Relaxed structures: CsRbK2BeAs2

In CsRbK2BeAs2, every Be atom was replaced by Mg, Cu, Zn or Cd. Each began in the structure of CsRbK2BeAs2, and the atoms and the lattice relaxed within its symmetry.

CsRbK2BeAs2 (R3m), relaxed in r2SCAN (our DFT code):
{"group": "R3m", "cell": {"a": 5.782, "c": 27.584}, "sites": [["As", "3a", 0, 0, 0.0755], ["As", "3a", 0, 0, 0.9254], ["Be", "3a", 0, 0, 0.0002], ["Cs", "3a", 0, 0, 0.207], ["K", "3a", 0, 0, 0.3722], ["K", "3a", 0, 0, 0.6284], ["Rb", "3a", 0, 0, 0.7912]]}

CsRbK2BeAs2 (R3m), relaxed in B1WC (VASP):
{"group": "R3m", "cell": {"a": 5.731, "c": 27.225}, "sites": [["As", "3a", 0, 0, 0.0763], ["As", "3a", 0, 0, 0.9244], ["Be", "3a", 0, 0, 0.0001], ["Cs", "3a", 0, 0, 0.2075], ["K", "3a", 0, 0, 0.3733], ["K", "3a", 0, 0, 0.6275], ["Rb", "3a", 0, 0, 0.7909]]}

CsRbK2MgAs2 (R3m), relaxed in PBEsol (our DFT code):
{"group": "R3m", "cell": {"a": 5.877, "c": 29.125}, "sites": [["As", "3a", 0, 0, 0.0849], ["As", "3a", 0, 0, 0.9157], ["Cs", "3a", 0, 0, 0.2072], ["K", "3a", 0, 0, 0.3918], ["K", "3a", 0, 0, 0.6085], ["Mg", "3a", 0, 0, 0.0001], ["Rb", "3a", 0, 0, 0.7917]]}

CsRbK2MgAs2 (R3m), relaxed in HSE06 (our DFT code):
{"group": "R3m", "cell": {"a": 5.966, "c": 29.456}, "sites": [["As", "3a", 0, 0, 0.0839], ["As", "3a", 0, 0, 0.9168], ["Cs", "3a", 0, 0, 0.2074], ["K", "3a", 0, 0, 0.3919], ["K", "3a", 0, 0, 0.6086], ["Mg", "3a", 0, 0, 0.0002], ["Rb", "3a", 0, 0, 0.7912]]}

CsRbK2CuAs2 (R3m), spin-polarized, relaxed in PBEsol (our DFT code):
{"group": "R3m", "cell": {"a": 5.692, "c": 28.297}, "sites": [["As", "3a", 0, 0, 0.079], ["As", "3a", 0, 0, 0.9207], ["Cs", "3a", 0, 0, 0.7933], ["Cu", "3a", 0, 0, 0.9999], ["K", "3a", 0, 0, 0.3722], ["K", "3a", 0, 0, 0.6263], ["Rb", "3a", 0, 0, 0.2085]]}

CsRbK2CuAs2 (R3m), spin-polarized, relaxed in HSE06 (our DFT code):
{"group": "R3m", "cell": {"a": 5.788, "c": 28.891}, "sites": [["As", "3a", 0, 0, 0.078], ["As", "3a", 0, 0, 0.9213], ["Cs", "3a", 0, 0, 0.7934], ["Cu", "3a", 0, 0, 0.9997], ["K", "3a", 0, 0, 0.3727], ["K", "3a", 0, 0, 0.6255], ["Rb", "3a", 0, 0, 0.2094]]}

CsRbK2ZnAs2 (R3m), relaxed in PBEsol (our DFT code):
{"group": "R3m", "cell": {"a": 5.787, "c": 28.201}, "sites": [["As", "3a", 0, 0, 0.0816], ["As", "3a", 0, 0, 0.9194], ["Cs", "3a", 0, 0, 0.2069], ["K", "3a", 0, 0, 0.3801], ["K", "3a", 0, 0, 0.6204], ["Rb", "3a", 0, 0, 0.7914], ["Zn", "3a", 0, 0, 0.0003]]}

CsRbK2CdAs2 (R3m), relaxed in PBEsol (our DFT code):
{"group": "R3m", "cell": {"a": 5.842, "c": 29.091}, "sites": [["As", "3a", 0, 0, 0.0854], ["As", "3a", 0, 0, 0.9154], ["Cd", "3a", 0, 0, 0.0003], ["Cs", "3a", 0, 0, 0.2064], ["K", "3a", 0, 0, 0.3871], ["K", "3a", 0, 0, 0.6134], ["Rb", "3a", 0, 0, 0.7921]]}

CsRbK2CdAs2 (R3m), relaxed in B1WC (VASP):
{"group": "R3m", "cell": {"a": 5.857, "c": 29.087}, "sites": [["As", "3a", 0, 0, 0.0845], ["As", "3a", 0, 0, 0.9147], ["Cd", "3a", 0, 0, 0.9997], ["Cs", "3a", 0, 0, 0.7936], ["K", "3a", 0, 0, 0.3874], ["K", "3a", 0, 0, 0.6121], ["Rb", "3a", 0, 0, 0.2079]]}

CsRbK2CdAs2 (R3m), relaxed in HSE06 (our DFT code):
{"group": "R3m", "cell": {"a": 5.943, "c": 29.538}, "sites": [["As", "3a", 0, 0, 0.0838], ["As", "3a", 0, 0, 0.9152], ["Cd", "3a", 0, 0, 0.9997], ["Cs", "3a", 0, 0, 0.7934], ["K", "3a", 0, 0, 0.3883], ["K", "3a", 0, 0, 0.6111], ["Rb", "3a", 0, 0, 0.2084]]}
